Relaxed structures: amorphous SiO2/HfO2 with an oxide layer of 75% Ac and 25% Ta

Each slab has the added oxide between SiO2 below and HfO2 above. Learned potentials melted, quenched and relaxed it. DFT then relaxed only its middle, for up to 12 steps.

A slab (Ac6Hf24O110Si24Ta2), relaxed in r2SCAN:
166
Lattice="10.5 0 0 0 10.5 0 0 0 30" pbc="T T F"
O 8.393 4.509 5.24
O 8.244 7.063 5.23
O 7.973 9.884 5.314
O 0.347 5.81 5.451
O 7.394 2.097 5.582
O 5.726 4.216 5.715
O 3.001 4.612 5.744
Si 9.213 5.822 5.766
O 9.852 1.128 5.918
Si 7.237 3.66 6.019
Si 8.248 0.815 6.091
Si 8.273 8.459 6.071
O 0.649 3.451 6.162
Si 1.443 4.853 6.254
O 4.195 2.248 6.351
Si 4.308 3.884 6.438
O 9.821 8.393 6.508
Si 0.405 1.994 6.798
O 1.873 1.411 7.049
O 1.326 9.439 7.318
Si 3.43 1.327 7.439
O 9.158 5.789 7.393
O 7.431 8.527 7.487
O 3.8 10.243 7.543
O 7.784 0.582 7.644
O 7.485 3.846 7.631
O 1.698 5.361 7.785
Si 0.031 8.687 7.911
O 4.382 4.26 8.042
O 3.086 7.684 8.105
O 10.147 2.132 8.194
Si 2.68 9.255 8.166
Si 8.338 4.94 8.489
Si 7.905 9.722 8.525
Si 1.965 6.646 8.724
O 0.535 7.417 8.781
O 3.798 1.893 8.911
O 9.495 9.501 8.855
Si 4.411 3.335 9.39
O 7.24 5.724 9.4
Si 9.919 2.725 9.62
O 9.304 4.216 9.564
O 2.392 9.747 9.716
O 6.937 9.633 9.808
O 5.891 3.529 10.098
O 0.896 2.799 10.195
O 2.591 6.432 10.216
O 8.944 1.697 10.393
O 3.349 3.722 10.537
Si 6.409 5.011 10.614
O 4.758 8.136 10.553
O 0.379 0.058 11.144
O 5.05 5.703 11.093
Si 3.905 6.873 11.138
Si 6.118 8.943 11.073
Si 2.157 2.848 11.166
Si 1.994 10.342 11.186
O 2.652 1.332 11.496
Si 9.515 0.762 11.592
O 7.15 7.756 11.633
O 7.39 5.124 11.955
O 5.623 9.957 12.177
O 8.502 10.225 12.299
O 1.565 3.665 12.405
O 2.361 9.45 12.455
Si 7.869 6.665 12.553
O 3.447 6.899 12.688
O 9.445 6.583 12.81
O 9.616 1.8 12.85
Ac 9.576 4.07 13.777
Ac 1.23 7.648 13.805
Si 2.033 3.797 13.99
Ac 4.325 0.005 14.118
Ta 8.446 0.565 14.1
O 3.61 3.6 14.067
O 7.153 6.686 14.05
O 1.298 5.219 14.315
Ac 4.797 5.562 14.444
O 1.093 2.673 14.66
O 6.829 10.392 14.726
O 8.161 2.273 14.992
O 9.718 10.213 15.042
O 2.261 9.377 15.394
O 8.075 4.811 15.587
Si 7.752 6.391 15.629
O 3.097 6.801 15.632
O 8.817 7.476 16.063
O 3.775 1.346 16.195
O 4.785 9.122 16.175
Ac 1.213 1.046 16.308
O 6.372 6.703 16.467
O 5.106 4.296 16.654
Ta 3.186 8.237 16.744
Ac 7.213 9.31 16.867
Hf 8.031 2.901 16.98
O 9.952 3.342 17.13
O 8.821 0.955 17.499
Hf 4.246 2.681 17.539
O 2.313 3.165 17.508
O 1.553 8.269 17.828
O 6.349 1.855 18.036
Hf 5.606 5.684 18.137
O 7.391 4.416 18.194
O 4.248 7.435 18.252
Hf 0.725 3.607 18.668
O 0.921 1.436 18.783
O 1.288 5.572 18.943
O 9.358 8.891 18.979
Hf 9.595 0.386 19.228
O 4.199 4.647 19.157
O 6.328 8.977 19.166
Hf 0.429 7.391 19.251
O 4.119 1.793 19.48
O 6.787 6.323 19.657
O 2.914 9.899 19.654
O 9.574 3.408 19.93
Hf 6.151 1.429 20.075
O 9.256 6.493 20.146
Hf 4.428 8.734 20.082
Hf 7.989 4.596 20.18
Hf 7.79 7.989 20.212
Hf 2.337 1.228 20.289
O 8.016 0.491 20.356
O 1.976 3.369 20.438
Hf 2.846 5.367 20.362
O 6.511 3.289 20.582
O 0.416 0.197 20.816
O 4.201 6.885 20.822
O 1.257 7.286 20.994
O 5.186 10.332 21.147
O 6.649 7.808 21.835
O 9.007 8.669 21.942
O 8.523 4.674 22.229
Hf 9.779 0.141 22.433
O 3.354 5.111 22.359
O 3.371 1.732 22.519
O 5.985 1.73 22.468
O 8.692 1.834 22.496
O 5.882 5.177 22.477
O 3.421 8.581 22.483
O 0.6 5.204 22.702
Hf 10.43 7.2 22.684
Hf 4.861 3.458 22.854
Hf 4.967 6.991 22.884
O 0.672 1.545 23.026
Hf 10.029 3.402 22.961
Hf 4.768 0.171 23.197
O 0.693 9.149 23.232
Hf 7.543 8.413 23.556
O 5.567 8.94 23.686
Hf 7.454 5.105 23.88
O 8.846 6.837 23.892
Hf 7.322 1.791 24.033
Hf 2.147 5.207 24.004
O 8.282 10.312 23.995
Hf 2.388 8.554 24.141
Hf 2.247 1.928 24.165
O 3.494 3.528 24.395
O 6.215 3.544 24.363
O 3.573 6.819 24.403
O 6.416 6.779 24.382
O 1.118 6.963 24.445
O 8.69 3.461 24.514
O 2.948 0.009 24.59
O 1.017 3.537 24.567
O 5.705 0.848 24.772

A slab (Ac6Hf24O110Si24Ta2), relaxed in r2SCAN:
166
Lattice="10.5 0 0 0 10.5 0 0 0 30" pbc="T T F"
O 4.413 2.258 5.335
O 3.94 5.146 5.386
O 2.058 3.404 5.524
O 4.41 7.723 5.64
O 5.436 10.142 5.727
O 2.868 0.084 5.796
O 1.858 6.798 5.795
O 9.622 7.086 5.844
Si 3.628 3.621 5.87
O 0.536 1.276 6.033
O 7.02 7.79 6.001
Si 4.308 0.776 6.084
Si 3.434 6.524 6.122
O 0.703 9.109 6.214
Si 5.616 8.594 6.291
O 10.113 3.799 6.365
Si 0.883 2.815 6.454
O 7.891 5.193 6.474
Si 0.564 7.515 6.472
Si 1.424 10.497 6.533
Si 8.194 6.815 6.595
Si 8.693 3.921 7.138
O 8.135 2.381 7.186
O 3.928 3.719 7.458
O 4.317 1.161 7.676
O 3.536 6.479 7.731
O 5.439 8.671 7.907
O 1.507 2.741 7.97
O 0.491 7.145 8.068
O 1.609 0.13 8.155
O 6.822 0.281 8.204
O 8.406 7.182 8.176
Si 4.563 2.6 8.413
Si 7.302 1.797 8.47
O 6.127 2.892 8.511
O 8.848 4.271 8.699
Si 1.221 1.483 8.957
Si 9.74 7.282 9.114
Si 6.03 9.64 9.058
O 10.191 1.721 9.303
Si 3.509 6.648 9.389
O 2.983 8.209 9.724
O 9.773 8.806 9.694
O 4.788 10.35 9.806
O 7.801 1.755 10.006
O 4.151 2.3 9.981
O 4.968 6.29 10.063
Si 8.836 4.763 10.213
O 9.754 6.113 10.229
O 6.95 9.001 10.2
O 2.057 1.194 10.294
O 2.459 5.784 10.339
Si 3.644 0.789 10.431
Si 9.271 1.895 10.621
O 7.354 5.194 10.581
O 9.355 3.473 11.14
Si 2.521 8.775 11.181
Si 9.928 9.465 11.175
Si 6.009 5.823 11.286
O 9.694 0.562 11.451
O 0.971 9.097 11.526
O 3.322 10.156 11.664
Si 7.174 8.651 11.777
Si 2.26 6.009 11.977
O 6.515 7.211 12.019
O 8.785 8.726 12.06
O 2.972 7.572 12.203
O 5.66 4.797 12.428
O 0.738 6.313 12.463
O 6.41 9.66 12.784
O 2.906 4.996 12.998
O 7.317 1.672 13.177
Si 6.61 0.443 13.858
Ac 7.434 3.928 13.872
O 9.819 2.951 14.189
Ac 3.914 9.12 14.158
O 5.053 0.771 14.272
Hf 0.388 7.095 14.256
O 9.045 7.234 14.512
O 1.431 8.689 14.767
Ac 2.843 4.088 15.171
O 7.237 10.338 15.237
O 5.45 3.529 15.611
O 1.07 5.854 15.685
Ta 9.781 2.147 15.81
O 7.208 5.574 15.843
O 5.288 8.051 15.753
O 0.006 0.395 15.899
Ac 7.793 8.176 16.224
O 3.24 10.167 16.218
O 8.069 2.533 16.34
O 4.196 5.689 16.619
O 0.656 3.139 16.66
Hf 1.397 9.629 16.66
Ac 5.309 1.12 16.768
Ta 5.883 4.86 16.889
O 3.341 2.592 17.083
O 2.403 7.811 17.323
O 10.278 8.11 17.285
Hf 4.408 7.682 17.481
Hf 0.828 6.449 17.643
O 6.173 6.57 18.076
O 5.471 9.345 18.179
Hf 1.845 2.74 18.297
O 1.708 0.472 18.377
O 2.032 4.844 18.527
O 5.993 3.972 18.642
O 9.603 5.658 18.675
O 8.969 10.193 18.718
O 10.351 2.586 19.349
O 5.721 1.27 19.429
O 4.05 7.024 19.581
O 1.212 7.21 19.637
O 2.79 2.287 20.02
Hf 9.415 4.252 20.035
Ac 9.423 8.116 19.983
Hf 5.92 9.788 20.041
Hf 9.27 0.967 20.111
Hf 5.88 6.217 20.076
Hf 2.465 5.837 20.245
O 6.851 7.925 20.248
Hf 2.359 0.442 20.27
O 7.97 2.582 20.34
Hf 6.026 2.959 20.344
O 4.392 4.751 20.803
O 7.493 4.992 20.751
O 4.05 9.975 20.78
O 0.464 10.303 20.793
O 0.632 4.833 20.875
O 7.714 10.282 20.89
O 2.373 1.028 22.436
O 5.875 1.026 22.434
O 9.375 1.026 22.434
O 2.374 6.279 22.444
O 5.873 6.277 22.439
O 9.379 6.276 22.442
O 2.376 3.753 22.636
O 5.875 3.752 22.635
O 9.378 3.751 22.634
O 2.376 9.001 22.633
O 5.877 9 22.631
O 9.38 8.999 22.634
Hf 0.626 4.867 22.928
Hf 4.126 4.867 22.927
Hf 7.627 4.865 22.925
Hf 0.627 10.116 22.921
Hf 4.126 10.116 22.919
Hf 7.629 10.114 22.918
Hf 2.375 2.279 24.022
Hf 5.875 2.277 24.02
Hf 9.376 2.277 24.02
Hf 2.376 7.532 24.026
Hf 5.877 7.53 24.023
Hf 9.378 7.529 24.024
O 0.623 0.983 24.393
O 4.128 0.984 24.39
O 7.626 0.985 24.388
O 0.626 3.424 24.45
O 4.125 3.425 24.45
O 7.626 3.425 24.448
O 0.624 6.234 24.402
O 4.132 6.236 24.398
O 7.624 6.237 24.393
O 0.629 8.676 24.449
O 4.126 8.678 24.446
O 7.628 8.677 24.445

A slab (Ac6Hf24O110Si24Ta2), relaxed in r2SCAN:
166
Lattice="10.5 0 0 0 10.5 0 0 0 30" pbc="T T F"
O 0.461 9.756 5.215
O 0.655 1.933 5.321
O 9.621 7.134 5.41
O 3.019 0.403 5.648
O 9.746 4.379 5.714
Si 1.363 0.512 5.824
Si 9.87 8.713 5.909
O 8.379 9.39 5.899
Si 10.28 2.947 6.305
O 5.738 10.232 6.328
Si 9.252 5.818 6.358
Si 4.124 10.233 6.705
O 8.962 2.128 6.843
O 7.651 5.815 6.763
O 4.944 6.432 6.842
O 3.642 8.702 6.766
Si 7.14 9.61 6.956
O 2.16 6.698 7.305
O 1.25 0.537 7.441
O 0.056 8.493 7.362
Si 3.674 7.267 7.477
O 0.745 3.134 7.621
Si 6.43 6.566 7.556
O 6.796 8.162 7.619
O 10.139 5.967 7.714
Si 0.728 7.141 7.957
O 7.773 0.113 8.069
O 4.055 0.388 8.199
Si 8.644 1.46 8.295
Si 0.999 1.764 8.477
O 10.073 1.295 9.092
O 6.143 5.999 9.078
O 3.961 7.389 9.072
O 2.208 1.786 9.53
O 7.888 2.318 9.495
O 0.861 7.486 9.514
Si 3.488 0.775 9.642
Si 5.062 6.719 10.065
O 4.706 1.567 10.308
O 3.1 9.974 10.537
O 5.753 8.008 10.822
O 4.42 5.668 11.034
Si 8.047 2.703 11.079
Si 0.75 7.325 11.089
O 8.661 4.199 11.22
O 0.254 5.827 11.414
Si 5.456 1.434 11.72
O 6.563 2.602 11.749
O 2.251 7.632 11.688
O 10.27 8.378 11.849
Si 2.802 9.171 11.914
O 6.134 10.462 11.907
O 8.983 1.779 12.061
Si 9.473 5.196 12.193
Si 5.731 8.904 12.156
O 4.187 8.97 12.748
O 1.621 9.936 12.708
O 4.284 1.67 12.807
O 8.537 6.366 12.752
Ac 3.931 5.216 13.205
Si 0.231 9.19 13.195
O 2.022 3.063 13.317
O 6.685 8.223 13.256
O 10.163 4.439 13.46
Si 9.052 1.33 13.632
O 6.152 5.577 13.553
O 9.627 10.296 13.646
Si 7.234 6.721 13.674
Si 3.238 2.104 13.97
Si 0.687 3.445 14.228
O 10.335 2.073 14.454
O 0.531 8.326 14.513
O 7.792 1.608 14.552
O 2.667 0.872 14.778
O 4.084 3.141 14.898
O 3.734 6.465 15.226
O 7.761 6.857 15.198
O 1.162 4.174 15.579
Ac 0.552 0.035 16.327
Ac 0.585 6.631 16.265
Ac 4.44 10.469 16.295
Ac 7.703 2.819 16.704
O 5.799 8.363 16.675
O 2.922 8.634 16.71
O 8.978 8.78 16.788
Ta 4.138 7.144 16.888
Ta 7.66 7.581 16.976
Ac 3.312 3.548 17.169
O 2.444 1.205 17.392
O 9.331 1.307 17.359
O 5.761 1.635 17.381
O 5.606 5.89 17.426
O 8.983 6.129 17.39
O 2.575 5.982 17.496
O 7.439 7.533 19.011
O 0.569 10.165 18.961
O 4.191 10.23 19.025
O 0.568 4.909 19.141
O 0.572 7.404 19.095
O 4.082 7.439 19.094
O 7.62 2.308 19.185
O 7.532 10.278 19.167
O 0.627 2.172 19.283
O 3.983 2.279 19.266
O 4.014 4.896 19.298
O 7.554 4.966 19.259
Hf 2.319 0.903 19.44
Hf 9.331 0.921 19.401
Hf 5.855 0.966 19.445
Hf 5.792 6.022 19.528
Hf 9.343 6.044 19.495
Hf 2.266 6.093 19.59
Hf 0.563 8.787 20.61
Hf 4.114 8.818 20.645
Hf 7.551 8.846 20.676
Hf 0.56 3.498 20.756
Hf 4.037 3.527 20.825
Hf 7.582 3.553 20.774
O 2.333 9.866 20.812
O 5.806 9.928 20.949
O 9.354 9.887 20.853
O 5.804 4.637 21.031
O 9.342 4.646 20.989
O 2.264 4.65 21.038
O 5.832 2.124 21.147
O 2.325 7.395 21.144
O 5.826 7.388 21.108
O 9.26 7.374 21.07
O 2.328 2.102 21.203
O 9.298 2.114 21.157
O 0.564 3.262 22.842
O 4.061 3.263 22.84
O 7.563 3.264 22.84
O 0.567 8.515 22.836
O 4.064 8.513 22.838
O 7.567 8.515 22.837
O 0.563 0.735 23.036
O 4.063 0.736 23.033
O 7.566 0.738 23.034
O 0.561 5.987 23.037
O 4.064 5.987 23.035
O 7.562 5.986 23.035
Hf 2.313 1.85 23.324
Hf 5.814 1.851 23.322
Hf 9.315 1.852 23.325
Hf 2.313 7.1 23.32
Hf 5.813 7.102 23.321
Hf 9.311 7.1 23.322
Hf 0.562 4.514 24.426
Hf 4.063 4.514 24.424
Hf 7.561 4.514 24.424
Hf 0.563 9.762 24.423
Hf 4.063 9.764 24.422
Hf 7.564 9.765 24.422
O 2.314 0.41 24.85
O 5.813 0.41 24.846
O 2.313 3.219 24.797
O 5.813 3.218 24.794
O 9.315 3.22 24.797
O 2.313 5.66 24.848
O 5.813 5.66 24.849
O 2.313 8.469 24.791
O 5.816 8.47 24.792
O 9.314 8.469 24.793
O 9.313 0.411 24.851
O 9.309 5.66 24.851

A slab (Ac6Hf24O110Si24Ta2), relaxed in r2SCAN:
166
Lattice="10.5 0 0 0 10.5 0 0 0 30" pbc="T T F"
O 3.448 8.718 5.264
O 0.634 7.739 5.419
O 6.03 9.548 5.394
O 8.596 8.468 5.753
O 4.009 0.845 5.861
O 7.993 0.663 6.026
Si 2.166 7.961 5.99
Si 4.506 9.771 5.975
O 9.42 3.087 6.144
O 9.349 5.873 6.236
O 2.666 6.396 6.216
Si 7.485 9.611 6.167
O 3.148 3.468 6.328
Si 9.773 7.464 6.308
O 10.472 0.589 6.41
Si 9.185 1.55 6.704
Si 3.411 1.947 6.923
Si 9.834 4.478 6.949
Si 2.521 4.906 6.924
O 0.948 4.583 7.098
O 1.863 9.152 7.104
Si 1.078 0.036 7.466
O 2.069 1.305 7.581
O 4.611 9.432 7.573
O 7.209 9.273 7.73
O 10.144 7.732 7.885
O 4.399 2.02 8.22
O 8.902 1.745 8.304
O 3.348 5.159 8.281
O 9.188 4.302 8.438
Si 5.838 8.989 8.528
O 0.243 10.16 8.806
O 5.655 7.423 8.916
Si 10.448 8.617 9.208
Si 9.106 2.974 9.363
O 5.56 10.278 9.513
Si 4.615 1.081 9.589
Si 4.002 4.688 9.617
O 1.153 7.863 9.99
O 5.334 5.312 10.13
O 9.199 8.69 10.183
O 3.242 0.659 10.347
O 10.41 3.007 10.315
O 7.829 2.959 10.353
O 3.244 3.715 10.537
Si 6.134 6.908 10.503
O 5.516 2.006 10.597
O 7.814 0.396 10.84
O 6.76 8.479 10.781
O 0.852 5.418 10.96
O 7.515 6.088 10.97
Si 7.054 1.78 11.139
Si 8.068 9.326 11.116
Si 1.156 6.955 11.334
Si 0.257 4.014 11.567
Si 2.986 0.26 11.921
O 5.158 7.011 11.862
O 2.645 6.987 11.956
O 9.322 4.49 12.25
O 3.908 9.382 12.246
O 1.505 0.105 12.446
Si 8.069 5.521 12.375
O 0.159 7.557 12.425
Si 3.919 7.777 12.53
O 1.18 3.271 12.621
O 6.875 1.946 12.731
Ac 4.351 3.681 12.666
O 8.545 9.2 12.666
O 3.742 1.363 12.881
O 6.933 4.618 13.148
O 8.449 6.702 13.425
Si 9.425 8.009 13.358
O 4.021 7.637 14.14
Ac 1.094 1.605 14.295
Ta 7.47 3.133 14.359
O 2.99 4.578 14.388
Ac 5.239 0.135 14.539
O 8.983 2.161 14.688
O 9.948 8.508 14.778
O 5.737 2.525 14.922
O 3.312 0.89 15.633
O 0.546 3.904 15.618
Si 4.375 7.423 15.726
O 5.996 7.41 15.809
Ta 2.058 4.946 15.927
O 7.479 4.095 15.967
O 1.215 6.686 16.349
O 3.851 6.066 16.436
O 3.777 8.69 16.515
Hf 10.063 7.882 16.682
O 5.725 0.177 16.96
O 8.905 6.385 17.024
O 8.258 8.947 17.033
O 2.786 3.652 17.089
Ac 5.273 3.714 17.167
Ac 9.44 3.493 17.401
Hf 7.133 7.293 17.402
Hf 3.61 0.1 17.465
O 9.087 1.008 17.636
O 1.616 10.175 17.58
Hf 7.421 0.025 18.219
O 6.672 5.542 18.439
Ac 2.447 7.433 18.604
O 0.047 8.398 18.632
O 3.893 1.81 18.727
O 0.845 2.162 18.678
O 1.021 5.049 18.663
Hf 0.184 0.307 18.806
O 6.617 1.941 18.839
O 6.457 8.539 18.859
O 3.76 5.05 19.018
Hf 2.385 3.364 19.205
O 3.867 9.425 19.188
O 8.747 9.979 19.728
O 9.036 4.154 19.763
Hf 7.51 5.324 20.231
Hf 5.291 1.93 20.311
Hf 0.102 5.271 20.382
O 8.952 6.736 20.387
Hf 5.182 8.654 20.412
O 3.769 7.172 20.623
Hf 9.867 8.587 20.635
O 0.717 10.182 20.686
O 3.79 3.282 20.782
O 5.873 0.048 20.881
O 1.239 3.734 20.922
O 6.234 3.798 20.866
Hf 4.324 5.282 20.884
O 0.971 7.069 20.889
O 6.181 6.759 20.958
O 7.939 1.746 22.544
O 2.69 1.756 22.543
O 2.692 5.245 22.538
O 7.941 5.249 22.541
O 2.692 8.748 22.542
O 7.942 8.742 22.543
O 5.414 1.746 22.737
O 0.162 1.751 22.734
O 0.165 5.248 22.731
O 5.416 5.246 22.734
O 5.416 8.745 22.734
O 0.167 8.751 22.736
Hf 1.28 0.002 23.027
Hf 1.283 3.5 23.024
Hf 6.531 3.497 23.026
Hf 1.283 6.997 23.022
Hf 6.534 6.995 23.027
Hf 6.531 10.495 23.027
Hf 3.946 1.748 24.125
Hf 9.196 1.748 24.127
Hf 3.947 5.245 24.122
Hf 9.199 5.246 24.124
Hf 3.947 8.745 24.124
Hf 9.197 8.746 24.125
O 2.654 0.003 24.496
O 2.655 3.503 24.5
O 7.906 3.5 24.497
O 10.347 3.498 24.55
O 2.655 6.997 24.494
O 7.906 6.998 24.5
O 10.347 6.996 24.547
O 5.093 10.494 24.549
O 7.903 10.497 24.497
O 10.344 -0.001 24.552
O 5.096 3.496 24.55
O 5.096 6.995 24.55

A slab (Ac6Hf24O110Si24Ta2), relaxed in r2SCAN:
166
Lattice="10.5 0 0 0 10.5 0 0 0 30" pbc="T T F"
O 0.962 0.732 5.447
O 6.463 9.793 5.394
O 8.982 10.395 5.455
O 8.366 7.775 5.632
O 3.79 0.089 5.676
O 9.45 2.54 5.696
O 7.145 3.904 5.775
O 9.337 5.275 6.005
Si 7.912 9.303 5.973
Si 9.97 1.032 6.055
O 4.889 5.607 6.078
O 4.597 8.189 6.122
Si 5.062 9.721 6.232
Si 2.286 0.317 6.312
O 4.737 3.018 6.318
Si 8.681 3.822 6.343
Si 5.747 4.28 6.51
Si 9.066 6.73 6.687
Si 4.341 6.861 6.983
O 0.046 7.358 7.017
O 1.889 9.407 7.023
O 2.49 1.681 7.185
O 2.732 6.909 7.328
Si 3.699 2.698 7.508
Si 1.471 7.931 7.581
O 7.829 9.237 7.607
O 9.979 0.842 7.671
O 5.452 10.163 7.771
O 8.011 6.479 7.946
O 8.748 3.639 7.963
O 3.157 4.156 8.048
O 6.177 4.528 8.06
O 5.326 6.929 8.293
O 4.516 2.015 8.727
O 0.675 4.201 8.687
Si 6.609 5.971 8.667
Si 6.807 9.943 8.661
Si 9.318 0.845 9.143
O 1.254 8.256 9.142
O 7.676 0.745 9.154
Si 9.738 3.739 9.229
Si 2.177 4.365 9.325
O 9.752 2.229 9.905
O 6.612 9.065 10.038
O 9.991 10.148 10.011
O 2.479 5.664 10.119
O 2.466 2.993 10.218
O 6.635 6.314 10.236
Si 3.942 2.267 10.284
O 9.192 4.805 10.304
O 9.552 7.487 10.26
Si 0.188 8.651 10.284
Si 5.879 7.704 10.713
O 4.359 8.054 10.741
O 3.6 0.945 11.149
O 5.027 3.177 11.116
Si 9.595 6.125 11.165
O 0.964 8.861 11.659
O 0.404 6.031 12.048
Ac 1.151 0.788 12.242
Ac 2.724 6.825 12.154
O 8.478 6.34 12.317
O 6.235 7.591 12.357
Ac 5.344 10.358 12.427
Si 5.245 3.646 12.694
O 6.435 4.807 12.788
Si 7.034 6.303 13.024
O 3.323 9.269 13.048
O 3.968 4.462 13.264
O 5.725 2.348 13.535
O 9.246 9.414 13.566
O 9.643 1.587 13.925
O 1.272 2.984 13.893
Ac 10.078 6.987 14.33
O 1.458 0.041 14.418
O 9.409 4.213 14.541
O 1.811 6.203 14.491
Si 2.901 9.889 14.488
O 6.827 10.233 14.503
Si 10.348 2.91 14.643
O 7.332 6.457 14.578
O 4.095 0.49 14.703
Ta 8.701 0.116 14.804
Ac 2.75 4.322 15.315
O 2.888 8.637 15.541
Ac 7.291 4.251 15.663
Hf 5.764 0.975 15.816
O 7.637 1.755 15.767
O 0.109 2.649 16.278
O 9.458 9.795 16.331
O 4.988 2.796 16.391
O 4.536 6.673 16.532
O 9.687 6.234 16.627
Si 4.014 8.201 16.565
O 5.064 9.479 16.634
O 6.174 0.963 18.022
O 8.638 4.319 18.059
O 6.067 4.572 18.13
O 3.386 8.278 18.122
Hf 10.055 2.898 18.167
O 3.494 4.486 18.211
O 0.707 4.697 18.236
O 0.681 7.916 18.167
O 3.631 1.044 18.298
O 9.151 1.05 18.348
O 8.661 7.964 18.316
Hf 9.879 9.585 18.285
Hf 4.864 2.808 18.424
Ta 10.07 6.322 18.386
Hf 4.903 6.177 18.561
O 5.843 7.998 18.553
Hf 4.962 9.868 18.681
O 1.138 2.594 19.448
O 1.116 9.996 19.421
Hf 7.628 1.071 19.718
Hf 2.159 4.543 19.714
Hf 7.484 4.459 19.736
Hf 2.124 8.072 19.704
Hf 2.349 1.052 19.81
Hf 7.381 7.989 19.828
O 6.349 2.717 19.865
O 1.095 6.335 19.987
O 6.359 6.16 20.072
O 8.906 6.154 20.082
O 3.581 6.328 20.123
O 6.417 9.897 20.067
O 3.594 2.83 20.221
O 8.895 2.827 20.203
O 8.9 9.741 20.17
O 3.579 9.742 20.252
O 7.734 8.028 21.85
O 2.478 1.029 21.867
O 7.731 1.035 21.852
O 2.479 4.518 21.873
O 7.731 4.53 21.853
O 2.481 8.017 21.866
O 5.005 8.027 22.046
O 5.002 1.031 22.05
O 10.256 1.031 22.062
O 5.004 4.529 22.056
O 10.257 4.529 22.065
O 10.26 8.031 22.057
Hf 9.141 2.781 22.344
Hf 9.142 6.281 22.34
Hf 3.888 9.777 22.344
Hf 9.143 9.78 22.341
Hf 3.884 2.779 22.352
Hf 3.887 6.277 22.351
Hf 6.472 1.031 23.435
Hf 6.476 4.531 23.438
Hf 6.475 8.03 23.433
Hf 1.224 1.027 23.453
Hf 1.222 4.526 23.457
Hf 1.224 8.026 23.451
O 2.515 2.771 23.831
O 7.763 2.784 23.81
O 2.514 6.275 23.826
O 7.763 6.284 23.805
O 2.515 9.772 23.814
O 7.763 9.781 23.802
O 0.072 2.778 23.881
O 5.324 2.78 23.872
O 0.071 6.281 23.878
O 5.324 6.284 23.872
O 0.073 9.778 23.879
O 5.324 9.78 23.865
